Relaxed point defects in Bi2O3 (Pccn)

Each is one defect in a periodic cell, named by the atoms that it adds and removes. Nearby atoms may have rearranged, and its site needn't be the most stable one. Unless it was free, the lattice is the bulk crystal's, which may come from another functional.

One interstitial P atom (Bi32O48P, charge -2, atomic moments summing to 0.7 μB), loosely relaxed in r2SCAN:
81
Lattice="0 0 -11.2038 10.2353 0 -5.6019 0 -12.689 0" pbc="T T T"
Bi 9.789 -10.918 -15.873
O 9.608 -0.653 -15.784
Bi 7.873 -1.593 -15.005
O 6.961 -12.008 -14.913
Bi 10.047 -4.695 -14.882
O 6.321 -9.539 -14.082
O 8.84 -3.155 -13.836
Bi 7.466 -11.082 -12.999
Bi 5.292 -7.955 -12.971
O 4.499 -5.618 -13.038
O 8.294 -0.677 -13.033
O 9.606 -5.495 -12.881
Bi 4.975 -1.64 -12.254
Bi 2.719 -4.819 -12.249
Bi 9.999 -1.54 -12.156
O 5.712 -12.034 -12.15
O 7.017 -7.075 -12.13
Bi 7.821 -4.699 -12.14
O 6.311 -9.543 -11.267
O 3.783 -3.166 -11.185
O 8.862 -3.1 -11.063
O 0.208 -8.855 -10.963
O 2.629 -12.375 -10.637
O 3.187 -5.663 -10.313
Bi 5.375 -11.238 -10.159
Bi 2.071 -7.996 -10.221
Bi 7.413 -8.009 -10.176
O 8.212 -5.565 -10.157
O 9.642 -0.738 -10.164
O 4.866 -1.046 -10.119
P 2.11 -11.111 -9.808
Bi 2.926 -1.746 -9.507
O 7.231 -11.94 -9.404
Bi 4.924 -4.86 -9.435
Bi 9.981 -4.703 -9.403
Bi 7.86 -1.563 -9.359
O 5.71 -7.104 -9.322
O 0.721 -6.792 -9.08
O 6.446 -9.486 -8.473
O 1.551 -9.226 -8.255
O 3.899 -3.271 -8.302
O 8.955 -3.128 -8.235
O 3.233 -0.684 -7.553
O 4.507 -5.68 -7.45
Bi 7.563 -11.07 -7.374
O 9.625 -5.537 -7.404
Bi 5.364 -7.976 -7.322
O 8.229 -0.719 -7.343
Bi 2.403 -11.02 -7.195
Bi 0.255 -7.86 -7.243
Bi 4.947 -1.552 -6.679
O 5.788 -11.929 -6.583
Bi 2.811 -4.768 -6.585
Bi 10.032 -1.481 -6.571
O 0.615 -11.939 -6.451
O 7.08 -7.034 -6.497
Bi 7.922 -4.66 -6.544
O 1.97 -6.997 -6.384
O 6.473 -9.505 -5.666
O 1.19 -9.444 -5.553
O 3.916 -3.148 -5.539
O 8.959 -3.083 -5.441
O 4.511 -0.692 -4.726
Bi 5.317 -11.057 -4.619
O 3.239 -5.58 -4.599
O 8.37 -5.592 -4.602
Bi 0.203 -11.072 -4.465
Bi 7.518 -7.916 -4.532
Bi 2.303 -7.918 -4.437
Bi 2.827 -1.64 -3.888
O 1.992 -11.955 -3.788
O 0.553 -6.973 -3.826
Bi 4.973 -4.755 -3.787
O 5.745 -7.053 -3.716
O 1.25 -9.481 -2.762
O 3.865 -3.179 -2.75
O 3.252 -0.739 -1.938
Bi 2.318 -11.25 -1.759
Bi 0.004 -7.904 -1.835
O 0.386 -11.851 -1.177
O 1.778 -7.045 -1.056

One interstitial P atom (Bi32O48P, atomic moments summing to 0.6 μB), loosely relaxed in r2SCAN:
81
Lattice="0 0 -11.2038 10.2353 0 -5.6019 0 -12.689 0" pbc="T T T"
Bi 9.83 -10.979 -16.108
O 9.584 -0.657 -15.865
Bi 7.885 -1.573 -14.975
O 7.044 -11.966 -14.905
Bi 10.061 -4.691 -14.927
O 6.39 -9.512 -14.073
O 8.947 -3.116 -13.853
O 4.526 -5.617 -13.053
Bi 5.308 -7.929 -12.988
O 8.301 -0.672 -13.009
Bi 7.434 -11.072 -12.932
O 9.639 -5.53 -12.938
Bi 2.767 -4.775 -12.263
O 5.689 -11.985 -12.159
Bi 7.859 -4.72 -12.173
Bi 4.969 -1.624 -12.248
O 7.029 -7.069 -12.127
Bi 10.004 -1.555 -12.134
O 6.334 -9.54 -11.271
O 3.841 -3.186 -11.153
O 8.878 -3.12 -11.064
O 0.331 -8.944 -11.041
O 2.557 -12.26 -10.596
Bi 2.135 -7.927 -10.299
O 3.215 -5.703 -10.337
Bi 5.338 -11.168 -10.154
Bi 7.421 -7.976 -10.178
O 8.228 -5.585 -10.194
O 9.594 -0.707 -10.156
O 4.819 -0.967 -10.142
P 1.977 -11.209 -9.59
Bi 2.949 -1.762 -9.475
O 7.157 -11.931 -9.401
Bi 4.942 -4.869 -9.437
Bi 9.975 -4.696 -9.409
Bi 7.814 -1.565 -9.388
O 5.703 -7.112 -9.318
O 0.794 -6.836 -9.118
O 6.363 -9.517 -8.482
O 1.51 -9.386 -8.265
O 3.89 -3.284 -8.305
O 8.907 -3.13 -8.249
O 3.221 -0.694 -7.522
Bi 7.457 -11.065 -7.398
O 4.542 -5.659 -7.43
O 9.599 -5.552 -7.427
O 8.165 -0.731 -7.369
Bi 0.317 -7.869 -7.262
Bi 5.335 -7.945 -7.313
Bi 2.423 -10.996 -6.992
O 5.72 -11.918 -6.553
Bi 2.819 -4.767 -6.584
Bi 7.885 -4.708 -6.554
Bi 9.946 -1.591 -6.641
Bi 4.94 -1.534 -6.627
O 7.093 -7.057 -6.518
O 0.611 -11.923 -6.414
O 2.053 -7.057 -6.43
O 6.472 -9.511 -5.661
O 1.238 -9.474 -5.536
O 3.89 -3.143 -5.514
O 8.959 -3.122 -5.463
O 4.502 -0.682 -4.67
Bi 5.354 -11.042 -4.56
O 3.231 -5.58 -4.591
O 8.361 -5.597 -4.599
Bi 7.521 -7.906 -4.542
Bi 0.157 -11.067 -4.436
Bi 2.348 -7.9 -4.431
O 0.576 -6.978 -3.85
Bi 2.819 -1.653 -3.853
Bi 4.976 -4.744 -3.805
O 1.926 -11.977 -3.735
O 5.752 -7.054 -3.741
O 1.289 -9.461 -2.774
O 3.882 -3.175 -2.72
Bi 0.014 -7.892 -1.87
O 3.224 -0.726 -1.89
Bi 2.327 -11.216 -1.775
O 0.348 -11.756 -1.173
O 1.771 -7.013 -1.051

One interstitial P atom (Bi32O48P, charge +2, atomic moments summing to 0.7 μB), loosely relaxed in r2SCAN:
81
Lattice="0 0 -11.2038 10.2353 0 -5.6019 0 -12.689 0" pbc="T T T"
O 9.659 -0.703 -15.994
Bi 7.995 -1.753 -15.207
Bi 10.145 -4.801 -15.024
O 6.467 -9.589 -14.036
O 9.052 -3.198 -13.957
Bi 7.929 -11.2 -13.494
O 8.351 -0.734 -13.273
Bi 5.338 -8.016 -12.981
O 4.524 -5.646 -13.024
O 9.718 -5.615 -13.035
Bi 7.932 -4.745 -12.336
O 7.078 -7.143 -12.229
Bi 2.74 -4.863 -12.24
Bi 4.834 -1.775 -12.224
Bi 10.003 -1.573 -12.229
O 1.975 -7.084 -12.143
O 6.491 -11.769 -11.921
O 1.491 -9.576 -11.306
O 8.835 -3.117 -11.167
O 3.671 -3.138 -11.101
O 6.113 -9.542 -10.856
P 7.044 -10.823 -10.754
Bi 0.301 -11.089 -10.311
O 3.196 -5.642 -10.271
O 8.305 -5.592 -10.323
O 9.489 -0.712 -10.282
Bi 2.422 -7.937 -10.159
Bi 7.647 -7.793 -10.206
O 4.303 -0.751 -10.155
Bi 4.154 -11.327 -9.929
O 6.528 -11.622 -9.452
Bi 7.847 -1.743 -9.465
O 1.968 -12.006 -9.362
O 0.639 -7.121 -9.385
Bi 4.923 -4.788 -9.402
Bi 10.04 -4.8 -9.424
O 5.91 -6.944 -9.339
Bi 2.594 -1.781 -9.335
O 1.329 -9.555 -8.482
O 8.912 -3.227 -8.373
O 7.168 -9.071 -8.25
O 3.8 -3.225 -8.293
O 8.246 -0.741 -7.551
O 4.481 -5.683 -7.479
O 9.575 -5.667 -7.479
Bi 0.22 -7.976 -7.397
Bi 5.493 -7.935 -7.449
O 2.985 -0.832 -7.384
Bi 7.378 -11.01 -7.297
Bi 2.215 -11.095 -7.204
Bi 10.042 -1.545 -6.771
O 5.495 -11.796 -6.686
Bi 4.833 -1.578 -6.671
O 0.372 -11.92 -6.572
Bi 2.788 -4.778 -6.574
Bi 7.907 -4.74 -6.562
O 1.94 -7.099 -6.541
O 6.929 -6.904 -6.335
O 6.525 -9.59 -5.657
O 1.192 -9.544 -5.671
O 9.133 -3.184 -5.571
O 3.922 -3.203 -5.497
O 4.5 -0.683 -4.71
Bi 5.261 -11.095 -4.625
Bi 2.31 -7.969 -4.573
O 3.158 -5.617 -4.58
O 8.357 -5.586 -4.591
Bi 0.11 -11.118 -4.504
Bi 7.473 -7.931 -4.509
O 7.019 -12.079 -3.994
O 1.965 -12.003 -3.849
Bi 4.951 -4.818 -3.807
Bi 2.827 -1.591 -3.832
O 5.677 -7.151 -3.73
O 0.567 -7.081 -3.737
O 1.268 -9.494 -2.907
O 4.028 -3.099 -2.679
Bi 2.443 -11.06 -1.913
O 3.298 -0.658 -1.895
Bi 0.216 -7.959 -1.75
O 0.721 -11.951 -1.051

One interstitial P atom (Bi32O48P, charge +4, atomic moments summing to 0.7 μB), loosely relaxed in r2SCAN:
81
Lattice="0 0 -11.2038 10.2353 0 -5.6019 0 -12.689 0" pbc="T T T"
Bi 10.009 -11.094 -16.405
O 9.596 -0.621 -16.09
Bi 10.067 -4.645 -15.142
Bi 7.984 -1.52 -15.036
O 7.265 -11.931 -14.866
O 9.745 -10.271 -13.975
O 6.629 -9.486 -13.986
O 9.25 -3.023 -13.983
O 9.705 -5.615 -13.122
O 8.387 -0.722 -13.053
Bi 5.449 -7.967 -12.908
O 4.643 -5.569 -12.907
Bi 7.612 -11.137 -12.798
O 2.006 -7.065 -12.191
Bi 7.921 -4.855 -12.209
Bi 2.829 -4.741 -12.178
Bi 10.035 -1.707 -12.211
O 5.661 -11.918 -12.138
O 7.192 -7.089 -12.106
Bi 4.875 -1.475 -12.148
O 1.391 -9.608 -11.46
O 6.368 -9.444 -11.219
O 8.957 -3.188 -11.138
O 3.657 -3.035 -11.015
Bi 2.455 -7.982 -10.305
O 8.358 -5.636 -10.256
O 9.486 -0.636 -10.281
Bi 5.206 -11.035 -10.199
O 3.222 -5.66 -10.217
O 4.38 -0.619 -10.182
Bi 7.479 -7.972 -10.075
Bi 10.008 -11.198 -9.774
Bi 7.74 -1.559 -9.467
O 6.928 -11.953 -9.366
O 1.367 -11.598 -9.379
O 0.695 -7.27 -9.385
Bi 4.971 -4.823 -9.373
Bi 10.023 -4.659 -9.4
Bi 2.778 -1.698 -9.4
O 5.766 -7.017 -9.262
O 6.348 -9.479 -8.438
O 8.838 -3.144 -8.354
O 3.907 -3.102 -8.224
P 0.922 -10.819 -8.104
O 1.872 -9.653 -7.785
O 8.145 -0.774 -7.484
Bi 7.332 -11.119 -7.383
Bi 0.204 -7.724 -7.382
O 4.576 -5.55 -7.375
O 9.618 -5.593 -7.447
Bi 5.383 -7.917 -7.27
O 3.197 -0.705 -7.301
O 0.915 -11.813 -6.904
Bi 9.945 -1.687 -6.82
Bi 7.856 -4.772 -6.616
Bi 2.871 -4.637 -6.566
O 1.98 -7.007 -6.455
O 7.164 -7.045 -6.518
Bi 4.968 -1.62 -6.546
O 5.607 -11.888 -6.407
Bi 2.98 -11.685 -5.999
O 6.534 -9.445 -5.596
O 9.046 -3.2 -5.534
O 3.939 -3.161 -5.384
O 4.138 -0.567 -4.752
O 8.259 -5.516 -4.578
Bi 7.612 -7.826 -4.515
Bi 2.564 -7.615 -4.515
O 3.3 -5.573 -4.545
Bi 5.609 -10.851 -4.307
O 1.788 -11.99 -4.099
O 5.793 -7.069 -3.704
O 0.781 -6.902 -3.715
Bi 5.08 -4.749 -3.673
Bi 2.711 -1.763 -3.687
O 1.253 -9.486 -3.132
O 3.953 -3.157 -2.62
Bi 2.357 -10.984 -1.946
Bi 0.253 -7.885 -1.863
O 3.17 -0.659 -1.892
O 0.606 -11.989 -1.389
